Relaxed structures from a DFT study of Mo on an inner site of N in free-standing monolayer MoSi2N4

They can include metastable forms and reference structures, such as a clean host or a free molecule. Learned potentials proposed many of the starting structures, and made any amorphous part.

A slab (Mo37N143Si72, net moment 1 μB), relaxed in r2SCAN+rVV10:
252
Lattice="17.3378 0 0 -8.6689 15.015 0 0 0 23" pbc="T T F"
N 1.454 0.832 7.424
N 4.344 0.834 7.45
N 15.89 0.833 7.441
N 0.002 3.347 7.424
N -1.443 5.858 7.434
N -5.763 13.339 7.433
N 7.234 0.837 7.468
N 10.122 0.839 7.485
N 13.002 0.833 7.469
N 2.893 3.339 7.45
N 5.783 3.338 7.463
N 8.673 3.339 7.475
N 11.561 3.337 7.479
N 14.447 3.339 7.459
N 1.449 5.849 7.45
N 4.338 5.843 7.463
N 7.225 5.84 7.471
N 10.114 5.839 7.475
N 13.004 5.839 7.473
N -2.886 8.349 7.461
N 2.897 8.349 7.468
N 5.782 8.344 7.475
N 8.669 8.343 7.475
N 11.559 8.342 7.472
N 0.008 8.354 7.458
N -4.326 10.844 7.461
N 4.343 10.85 7.485
N 7.225 10.846 7.479
N 10.114 10.845 7.473
N -1.434 10.851 7.463
N 1.457 10.853 7.473
N -2.875 13.347 7.458
N 5.777 13.346 7.469
N 8.67 13.345 7.458
N 0.013 13.353 7.473
N 2.899 13.352 7.487
Si 0.007 1.673 7.913
Si 2.894 1.667 7.943
Si 14.45 1.668 7.95
Si -1.439 4.185 7.925
Si 1.446 4.176 7.943
Si 0.004 6.683 7.945
Si -7.209 14.179 7.925
Si -4.324 14.18 7.945
Si 7.225 14.183 7.95
Si 5.784 1.669 7.956
Si 8.674 1.671 7.972
Si 11.566 1.671 7.979
Si 4.335 4.171 7.955
Si 7.225 4.171 7.966
Si 10.116 4.171 7.972
Si 13.007 4.171 7.967
Si -2.885 6.681 7.953
Si 2.892 6.678 7.957
Si 5.78 6.674 7.966
Si 8.669 6.674 7.969
Si 11.559 6.674 7.968
Si -4.33 9.178 7.961
Si -1.438 9.183 7.957
Si 1.452 9.183 7.962
Si 4.339 9.179 7.972
Si 7.225 9.178 7.972
Si 10.114 9.177 7.968
Si -5.771 11.679 7.952
Si -2.881 11.681 7.956
Si 0.01 11.684 7.965
Si 2.898 11.684 7.977
Si 5.785 11.684 7.979
Si 8.67 11.682 7.967
Si -1.435 14.184 7.962
Si 1.454 14.186 7.977
Si 4.342 14.186 7.98
N 0.006 1.672 9.638
N 2.892 1.657 9.673
N 5.784 1.668 9.691
N 8.677 1.67 9.706
N 11.581 1.675 9.719
N 14.439 1.654 9.685
N -1.437 4.225 9.652
N 1.435 4.179 9.673
N 4.333 4.17 9.689
N 7.224 4.17 9.7
N 10.117 4.168 9.708
N 13.004 4.16 9.706
N -2.892 6.685 9.688
N 0.002 6.69 9.68
N 2.891 6.678 9.691
N 5.778 6.674 9.7
N 8.666 6.672 9.703
N 11.556 6.67 9.703
N -4.334 9.177 9.695
N -1.441 9.184 9.692
N 1.451 9.185 9.697
N 4.34 9.182 9.706
N 7.223 9.181 9.707
N 10.109 9.176 9.703
N -5.771 11.671 9.688
N -2.881 11.678 9.691
N 0.01 11.684 9.7
N 2.902 11.688 9.712
N 5.796 11.695 9.719
N 8.66 11.685 9.706
N -7.174 14.161 9.651
N -4.319 14.175 9.68
N -1.434 14.182 9.697
N 1.459 14.188 9.712
N 4.353 14.192 9.722
N 7.207 14.181 9.685
Mo -1.44 2.535 10.843
Mo -8.638 15.004 10.843
Mo 8.675 0.002 10.948
Mo 1.427 2.493 10.919
Mo 4.329 2.499 10.926
Mo 7.223 2.501 10.944
Mo -2.891 5.019 10.929
Mo 0.002 5.019 10.916
Mo 2.883 5.002 10.926
Mo 5.773 5.002 10.941
Mo 8.666 5.003 10.948
Mo -4.335 7.511 10.939
Mo -1.444 7.515 10.932
Mo 1.446 7.513 10.934
Mo 4.332 7.507 10.944
Mo 7.22 7.507 10.948
Mo 10.11 7.506 10.946
Mo -5.777 10.008 10.939
Mo -2.887 10.012 10.938
Mo 0.004 10.015 10.941
Mo 2.894 10.015 10.948
Mo -7.213 12.505 10.929
Mo -4.328 12.51 10.932
Mo -1.439 12.514 10.94
Mo -5.766 15.01 10.915
Mo -2.885 15.013 10.933
Mo 11.574 0.007 10.961
Mo 14.48 0.019 10.964
Mo 10.122 2.503 10.955
Mo 13.033 2.505 10.971
Mo 11.561 5.002 10.951
Mo 5.783 10.017 10.955
Mo 8.667 10.014 10.951
Mo 1.453 12.517 10.951
Mo 4.348 12.523 10.961
Mo 7.241 12.538 10.971
N -1.442 4.181 12.15
N -7.214 14.179 12.149
N 2.867 1.655 12.152
N 5.77 1.664 12.179
N 8.667 1.669 12.192
N 11.573 1.672 12.203
N 1.421 4.158 12.152
N 4.32 4.163 12.178
N 7.216 4.167 12.189
N 10.112 4.17 12.195
N 13.015 4.175 12.197
N -2.89 6.679 12.179
N -0.001 6.676 12.171
N 2.881 6.667 12.18
N 5.772 6.669 12.189
N 8.664 6.671 12.191
N 11.557 6.674 12.187
N -4.334 9.177 12.184
N -1.444 9.178 12.182
N 1.445 9.177 12.185
N 4.334 9.175 12.192
N 7.222 9.175 12.195
N 10.113 9.175 12.187
N -5.775 11.676 12.179
N -2.887 11.679 12.182
N 0.003 11.68 12.188
N 2.895 11.681 12.196
N 5.79 11.689 12.203
N 8.678 11.687 12.197
N -4.333 14.179 12.17
N -1.444 14.181 12.185
N 1.45 14.184 12.196
N 4.355 14.193 12.206
N 14.63 1.655 12.292
N 7.304 14.346 12.292
Mo -0.461 1.404 12.899
Si 2.826 1.659 13.869
Si 5.747 1.662 13.914
Si 8.649 1.666 13.926
Si 11.54 1.671 13.935
Si -1.461 4.144 13.885
Si 1.405 4.121 13.87
Si 4.307 4.155 13.912
Si 7.205 4.164 13.923
Si 10.099 4.17 13.93
Si 12.989 4.176 13.934
Si 2.868 6.649 13.914
Si -2.894 6.668 13.914
Si -0.009 6.654 13.905
Si 5.763 6.66 13.923
Si 8.658 6.667 13.926
Si 11.551 6.673 13.922
Si -4.338 9.174 13.918
Si -1.449 9.17 13.916
Si 1.436 9.164 13.919
Si 4.322 9.16 13.926
Si 7.216 9.164 13.93
Si 10.11 9.17 13.922
Si -5.786 11.678 13.913
Si -2.897 11.678 13.916
Si -0.007 11.675 13.922
Si 2.882 11.67 13.929
Si 5.772 11.661 13.935
Si 8.666 11.664 13.933
Si -7.256 14.181 13.884
Si -4.356 14.183 13.904
Si -1.459 14.18 13.919
Si 1.434 14.179 13.929
Si 4.325 14.176 13.939
Si 14.438 1.667 14.066
Si 7.218 14.174 14.065
N 1.326 0.854 14.326
N -0.043 3.225 14.327
N 4.288 0.836 14.395
N 7.2 0.833 14.415
N 10.097 0.834 14.424
N 12.975 0.83 14.447
N 2.852 3.315 14.394
N 5.756 3.33 14.413
N 8.653 3.335 14.422
N 11.546 3.339 14.428
N -1.454 5.816 14.395
N 1.423 5.799 14.395
N 4.316 5.823 14.413
N 7.212 5.832 14.42
N 10.106 5.839 14.421
N 12.995 5.843 14.418
N -2.893 8.337 14.413
N -0.008 8.326 14.409
N 2.877 8.322 14.415
N 5.769 8.33 14.422
N 8.664 8.336 14.421
N 11.555 8.34 14.416
N -4.341 10.844 14.412
N -1.452 10.84 14.414
N 1.437 10.835 14.419
N 4.325 10.83 14.424
N 7.219 10.833 14.428
N 10.113 10.836 14.418
N -2.908 13.348 14.409
N -0.012 13.345 14.419
N 2.88 13.341 14.426
N 5.761 13.325 14.447
N -5.804 13.351 14.394
N 14.429 3.352 14.461
N 8.672 13.323 14.46
N 15.826 0.795 14.732
Si 0.059 1.703 15.576

A slab (Mo37N143Si72, net moment 3 μB), relaxed in r2SCAN+rVV10:
252
Lattice="17.3378 0 0 -8.6689 15.015 0 0 0 23" pbc="T T F"
N 1.449 0.835 7.412
N 4.339 0.834 7.435
N 7.225 0.836 7.447
N 10.112 0.837 7.449
N 12.995 0.834 7.436
N 15.886 0.836 7.417
N -0.001 3.349 7.4
N 2.892 3.34 7.429
N 5.78 3.338 7.444
N 8.667 3.339 7.447
N 11.555 3.339 7.445
N 14.443 3.341 7.429
N 4.336 5.843 7.443
N 7.224 5.842 7.447
N 10.111 5.842 7.447
N 13 5.844 7.441
N -1.446 5.854 7.418
N 1.447 5.852 7.424
N 11.556 8.346 7.448
N -2.89 8.35 7.439
N 0.003 8.353 7.436
N 2.894 8.35 7.444
N -4.333 10.847 7.445
N -1.442 10.85 7.443
N 1.45 10.852 7.447
N -5.769 13.343 7.424
N -2.884 13.348 7.443
N 5.773 13.348 7.439
N 8.668 13.349 7.442
N 0.003 13.351 7.447
N 5.782 8.346 7.451
N 8.668 8.346 7.452
N 7.225 10.85 7.457
N 10.112 10.849 7.455
N 4.339 10.85 7.458
N 2.89 13.351 7.453
Si -0.001 1.677 7.893
Si 2.891 1.669 7.923
Si 5.779 1.67 7.94
Si 8.668 1.671 7.943
Si 11.557 1.671 7.942
Si 14.443 1.67 7.922
Si -1.445 4.182 7.905
Si 1.444 4.179 7.91
Si 4.334 4.173 7.936
Si 7.223 4.173 7.942
Si 10.112 4.173 7.942
Si 13.001 4.174 7.936
Si -2.89 6.68 7.929
Si 0 6.682 7.923
Si 2.891 6.68 7.933
Si 5.78 6.676 7.943
Si 8.667 6.676 7.944
Si 11.557 6.677 7.941
Si -4.334 9.18 7.94
Si -1.443 9.182 7.935
Si 1.448 9.183 7.938
Si 4.338 9.181 7.947
Si 7.225 9.181 7.949
Si 10.112 9.18 7.947
Si -5.776 11.682 7.94
Si -2.887 11.681 7.939
Si 0.003 11.683 7.941
Si 2.893 11.684 7.948
Si -7.215 14.182 7.912
Si -4.33 14.182 7.934
Si -1.443 14.184 7.942
Si 1.445 14.185 7.945
Si 4.334 14.185 7.945
Si 7.219 14.186 7.926
Si 5.782 11.686 7.952
Si 8.669 11.685 7.951
N -0.002 1.687 9.619
N -1.447 4.202 9.635
N 1.444 4.186 9.642
N -7.176 14.167 9.643
N 2.893 1.665 9.656
N 5.776 1.669 9.675
N 8.667 1.669 9.678
N 11.558 1.67 9.678
N 14.429 1.661 9.655
N 4.334 4.17 9.671
N 7.221 4.171 9.677
N 10.11 4.172 9.677
N 12.998 4.171 9.671
N -2.893 6.682 9.664
N 0 6.683 9.659
N 2.892 6.68 9.668
N 5.779 6.676 9.678
N 8.666 6.676 9.679
N 11.555 6.676 9.676
N -4.336 9.178 9.675
N -1.444 9.181 9.67
N 1.448 9.182 9.673
N 4.34 9.183 9.681
N 7.225 9.184 9.684
N 10.11 9.181 9.682
N -5.777 11.678 9.677
N -2.887 11.679 9.674
N 0.003 11.682 9.676
N 2.896 11.685 9.683
N 5.793 11.694 9.691
N 8.666 11.692 9.689
N -4.328 14.18 9.671
N -1.442 14.182 9.676
N 1.447 14.183 9.68
N 4.34 14.187 9.684
N 7.196 14.185 9.659
Mo 0.027 0.007 10.808
Mo 2.894 0.001 10.913
Mo 5.78 0 10.918
Mo 8.669 0.001 10.922
Mo 11.561 0.003 10.925
Mo 14.456 0.021 10.927
Mo -1.459 2.527 10.853
Mo 1.436 2.512 10.873
Mo 4.326 2.501 10.918
Mo 7.22 2.502 10.921
Mo 10.112 2.503 10.922
Mo 13.002 2.505 10.922
Mo -2.893 5.014 10.903
Mo -0.001 5.009 10.893
Mo 2.887 5.008 10.905
Mo 5.775 5.004 10.92
Mo 8.665 5.005 10.922
Mo 11.556 5.006 10.919
Mo -4.335 7.51 10.916
Mo -1.445 7.511 10.909
Mo 1.445 7.511 10.911
Mo 4.334 7.51 10.92
Mo 7.222 7.51 10.924
Mo 10.111 7.509 10.922
Mo -5.778 10.011 10.921
Mo -2.888 10.011 10.918
Mo 0.002 10.012 10.917
Mo 2.892 10.014 10.922
Mo 5.783 10.019 10.929
Mo 8.668 10.019 10.93
Mo -7.217 12.516 10.926
Mo -4.331 12.512 10.919
Mo -1.443 12.513 10.92
Mo 1.448 12.515 10.923
Mo 4.342 12.521 10.929
Mo 7.236 12.54 10.944
N -1.438 4.167 12.131
N 1.428 4.16 12.133
N 0 6.67 12.147
N 2.849 1.66 12.166
N 5.772 1.667 12.163
N 8.665 1.669 12.165
N 11.557 1.67 12.167
N 14.485 1.676 12.185
N 4.324 4.168 12.16
N 7.219 4.17 12.165
N 10.111 4.171 12.165
N 13.006 4.173 12.16
N -2.888 6.673 12.156
N 2.885 6.671 12.157
N 5.775 6.672 12.165
N 8.666 6.673 12.167
N 11.558 6.673 12.163
N -4.333 9.174 12.163
N -1.443 9.174 12.159
N 1.445 9.175 12.161
N 4.335 9.177 12.167
N 7.224 9.178 12.171
N 10.114 9.177 12.167
N -5.775 11.677 12.166
N -2.887 11.677 12.164
N 0.001 11.678 12.164
N 2.892 11.681 12.168
N 5.786 11.691 12.175
N 8.674 11.691 12.179
N -7.225 14.213 12.172
N -4.335 14.181 12.161
N -1.445 14.18 12.164
N 1.445 14.182 12.167
N 4.343 14.189 12.17
N 7.285 14.319 12.23
Mo -0.137 1.348 12.941
Si 2.862 1.658 13.902
Si 5.769 1.663 13.896
Si 8.662 1.665 13.9
Si 11.552 1.667 13.899
Si 14.45 1.669 13.939
Si -1.441 4.132 13.857
Si 1.432 4.129 13.857
Si 4.325 4.162 13.894
Si 7.217 4.166 13.899
Si 10.11 4.168 13.899
Si 13.001 4.169 13.894
Si -2.884 6.658 13.89
Si -0.002 6.651 13.882
Si 2.88 6.655 13.891
Si 5.773 6.665 13.899
Si 8.666 6.668 13.901
Si 11.559 6.668 13.897
Si -4.33 9.166 13.898
Si -1.443 9.165 13.894
Si 1.442 9.164 13.895
Si 4.329 9.165 13.901
Si 7.221 9.167 13.905
Si 10.115 9.167 13.902
Si -5.777 11.667 13.9
Si -2.889 11.672 13.898
Si -0.001 11.672 13.898
Si 2.887 11.673 13.902
Si 5.777 11.668 13.907
Si 8.67 11.664 13.916
Si -7.235 14.171 13.927
Si -4.34 14.176 13.895
Si -1.448 14.177 13.899
Si 1.442 14.178 13.901
Si 4.332 14.18 13.904
Si 7.23 14.176 13.99
N -0.004 3.219 14.316
N 4.321 0.83 14.389
N 7.216 0.831 14.394
N 10.107 0.832 14.397
N 12.993 0.833 14.4
N 2.876 3.325 14.391
N 5.771 3.331 14.393
N 8.664 3.334 14.395
N 11.557 3.335 14.394
N 14.447 3.339 14.402
N -1.441 5.806 14.373
N 1.436 5.804 14.374
N 4.327 5.829 14.392
N 7.219 5.834 14.396
N 10.113 5.836 14.395
N 13.004 5.835 14.391
N -2.885 8.327 14.39
N -0.001 8.322 14.386
N 2.884 8.326 14.391
N 5.775 8.333 14.398
N 8.668 8.335 14.398
N 11.561 8.335 14.395
N -4.331 10.834 14.395
N -1.444 10.834 14.392
N 1.443 10.835 14.394
N 4.331 10.835 14.399
N 7.221 10.834 14.405
N 10.117 10.833 14.4
N -5.781 13.334 14.393
N -2.893 13.342 14.393
N -0.003 13.342 14.395
N 2.888 13.343 14.397
N 5.773 13.335 14.407
N 8.672 13.321 14.449
N 1.419 0.823 14.482
N 15.858 0.825 14.589
Si 0.022 1.724 15.6

A slab (Mo37N143Si72, charge +1), relaxed in r2SCAN+rVV10:
252
Lattice="17.3378 0 0 -8.6689 15.015 0 0 0 23" pbc="T T F"
N 1.454 0.832 7.439
N 0.003 3.346 7.439
N -1.442 5.861 7.446
N -5.759 13.339 7.446
N 4.347 0.834 7.464
N 7.237 0.838 7.485
N 10.126 0.841 7.508
N 13.007 0.836 7.503
N 15.891 0.833 7.468
N 2.895 3.34 7.461
N 5.785 3.339 7.478
N 8.674 3.339 7.493
N 11.562 3.337 7.498
N 14.449 3.338 7.483
N 4.339 5.844 7.478
N 7.226 5.841 7.488
N 10.115 5.839 7.493
N 13.005 5.839 7.49
N 1.45 5.85 7.464
N 5.784 8.345 7.493
N 8.669 8.343 7.493
N 11.56 8.343 7.489
N -2.883 8.352 7.475
N 0.011 8.358 7.473
N 2.899 8.352 7.485
N -4.323 10.845 7.475
N 7.226 10.847 7.498
N 10.114 10.846 7.49
N -1.429 10.854 7.479
N 1.462 10.857 7.492
N 4.346 10.852 7.507
N -2.87 13.348 7.472
N 5.783 13.349 7.503
N 8.67 13.347 7.483
N 0.02 13.356 7.492
N 2.907 13.357 7.516
Si 0.01 1.674 7.92
Si 2.898 1.669 7.945
Si -1.437 4.191 7.924
Si 1.45 4.178 7.946
Si -7.203 14.178 7.924
Si -4.319 14.18 7.95
Si 5.787 1.67 7.965
Si 8.676 1.673 7.985
Si 11.566 1.674 7.996
Si 14.454 1.67 7.969
Si 4.338 4.173 7.961
Si 7.226 4.172 7.977
Si 10.115 4.173 7.984
Si 13.005 4.173 7.978
Si -2.885 6.684 7.959
Si 0.007 6.688 7.95
Si 2.895 6.68 7.965
Si 5.781 6.675 7.977
Si 8.669 6.674 7.981
Si 11.559 6.675 7.979
Si -4.329 9.179 7.97
Si -1.436 9.186 7.965
Si 1.455 9.187 7.973
Si 4.342 9.18 7.985
Si 7.226 9.176 7.984
Si 10.115 9.176 7.979
Si -5.768 11.677 7.959
Si -2.877 11.682 7.965
Si 0.014 11.687 7.977
Si 2.903 11.686 7.994
Si 5.788 11.682 7.996
Si 8.671 11.679 7.978
Si -1.431 14.185 7.973
Si 1.458 14.189 7.994
Si 4.347 14.188 8.004
Si 7.228 14.185 7.969
N 0.004 1.671 9.655
N 2.891 1.66 9.68
N 5.785 1.668 9.702
N 8.679 1.672 9.722
N 11.583 1.678 9.74
N 14.449 1.655 9.719
N -1.434 4.237 9.658
N 1.438 4.177 9.68
N 4.334 4.171 9.699
N 7.223 4.17 9.715
N 10.116 4.168 9.723
N 13.002 4.16 9.721
N -2.895 6.69 9.698
N 0.004 6.696 9.689
N 2.892 6.679 9.702
N 5.777 6.674 9.715
N 8.664 6.671 9.718
N 11.554 6.67 9.717
N -4.333 9.177 9.707
N -1.439 9.186 9.703
N 1.454 9.188 9.71
N 4.342 9.183 9.722
N 7.222 9.18 9.723
N 10.108 9.174 9.717
N -5.768 11.666 9.698
N -2.878 11.678 9.703
N 0.014 11.687 9.715
N 2.908 11.691 9.731
N 5.8 11.695 9.74
N 8.659 11.682 9.72
N -7.161 14.157 9.657
N -4.313 14.174 9.689
N -1.43 14.183 9.71
N 1.465 14.191 9.731
N 7.212 14.188 9.719
N 4.364 14.198 9.753
Mo 5.787 -0.001 10.945
Mo 1.425 2.491 10.921
Mo 4.329 2.5 10.935
Mo -1.439 2.577 10.863
Mo -2.897 5.031 10.939
Mo 0.005 5.03 10.921
Mo 2.884 5.002 10.935
Mo -1.444 7.519 10.942
Mo 1.447 7.516 10.945
Mo -2.886 10.013 10.95
Mo -7.206 12.494 10.938
Mo -4.324 12.508 10.942
Mo -8.601 14.983 10.862
Mo -5.756 15.007 10.921
Mo 8.677 0.003 10.964
Mo 11.576 0.01 10.984
Mo 14.482 0.02 10.996
Mo 7.222 2.501 10.957
Mo 10.121 2.505 10.973
Mo 13.031 2.511 10.99
Mo 5.772 5.001 10.955
Mo 8.664 5.002 10.963
Mo 11.558 5.004 10.966
Mo -4.337 7.513 10.952
Mo 4.332 7.507 10.957
Mo 7.219 7.505 10.963
Mo 10.109 7.505 10.96
Mo -5.776 10.005 10.951
Mo 0.006 10.016 10.954
Mo 2.896 10.016 10.964
Mo 5.784 10.015 10.973
Mo 8.667 10.01 10.966
Mo -1.437 12.515 10.954
Mo 1.455 12.519 10.968
Mo 4.352 12.523 10.984
Mo 7.245 12.533 10.99
N 2.863 1.656 12.153
N 5.766 1.664 12.191
N 8.665 1.669 12.208
N 11.574 1.676 12.224
N -1.447 4.21 12.156
N 1.42 4.155 12.153
N 4.316 4.16 12.189
N 7.213 4.166 12.203
N 10.11 4.171 12.212
N 13.013 4.179 12.212
N -2.891 6.683 12.191
N 0 6.679 12.18
N 2.879 6.664 12.191
N 5.769 6.667 12.203
N 8.662 6.67 12.207
N 11.556 6.674 12.201
N -4.333 9.177 12.197
N -1.443 9.179 12.194
N 1.446 9.177 12.198
N 4.333 9.173 12.208
N 7.222 9.173 12.212
N 10.113 9.173 12.201
N -5.772 11.672 12.191
N -2.886 11.679 12.194
N 0.004 11.681 12.202
N 2.897 11.682 12.214
N 5.793 11.688 12.224
N 8.681 11.683 12.212
N -7.191 14.16 12.156
N -4.33 14.178 12.18
N -1.444 14.181 12.198
N 1.451 14.186 12.214
N 4.357 14.194 12.232
N 14.617 1.653 12.325
N 7.295 14.334 12.324
Mo -0.519 1.369 12.814
Si 2.817 1.656 13.868
Si 5.74 1.661 13.927
Si 8.641 1.667 13.944
Si 1.398 4.115 13.868
Si -1.472 4.151 13.894
Si 4.3 4.152 13.925
Si 7.199 4.162 13.94
Si 10.093 4.171 13.948
Si 2.864 6.643 13.927
Si -2.898 6.671 13.929
Si -0.011 6.655 13.916
Si 5.759 6.656 13.94
Si 8.654 6.665 13.943
Si 11.547 6.674 13.938
Si -4.339 9.174 13.933
Si -1.45 9.17 13.93
Si 1.434 9.162 13.935
Si 4.319 9.153 13.944
Si 7.214 9.158 13.948
Si 10.108 9.166 13.938
Si -5.786 11.673 13.928
Si -2.898 11.677 13.93
Si -0.009 11.673 13.938
Si 2.878 11.666 13.949
Si -7.256 14.168 13.893
Si -4.357 14.181 13.916
Si -1.463 14.179 13.934
Si 1.428 14.178 13.949
Si 11.529 1.672 13.959
Si 12.981 4.18 13.951
Si 5.768 11.651 13.959
Si 8.665 11.655 13.951
Si 4.316 14.171 13.968
Si 14.418 1.666 14.102
Si 7.206 14.156 14.101
N 1.288 0.854 14.281
N -0.061 3.193 14.283
N 4.274 0.834 14.398
N 7.192 0.832 14.425
N 10.09 0.833 14.439
N 2.838 3.308 14.396
N 5.748 3.327 14.423
N 8.648 3.334 14.435
N 11.542 3.34 14.444
N -1.456 5.814 14.404
N 1.414 5.787 14.398
N 4.31 5.817 14.423
N 7.207 5.83 14.432
N 10.103 5.838 14.434
N 12.993 5.844 14.429
N -2.895 8.336 14.422
N -0.01 8.323 14.418
N 2.872 8.315 14.425
N 5.766 8.325 14.435
N 8.663 8.333 14.434
N 11.554 8.34 14.427
N -4.342 10.843 14.422
N -1.454 10.839 14.424
N 1.433 10.832 14.431
N 4.321 10.824 14.439
N 7.218 10.829 14.443
N 10.112 10.834 14.429
N -5.807 13.35 14.404
N -2.912 13.348 14.418
N -0.017 13.343 14.431
N 2.874 13.338 14.442
N 12.965 0.826 14.474
N 14.426 3.351 14.47
N 5.753 13.318 14.474
N 8.67 13.32 14.469
N 15.833 0.8 14.706
Si 0.054 1.7 15.561
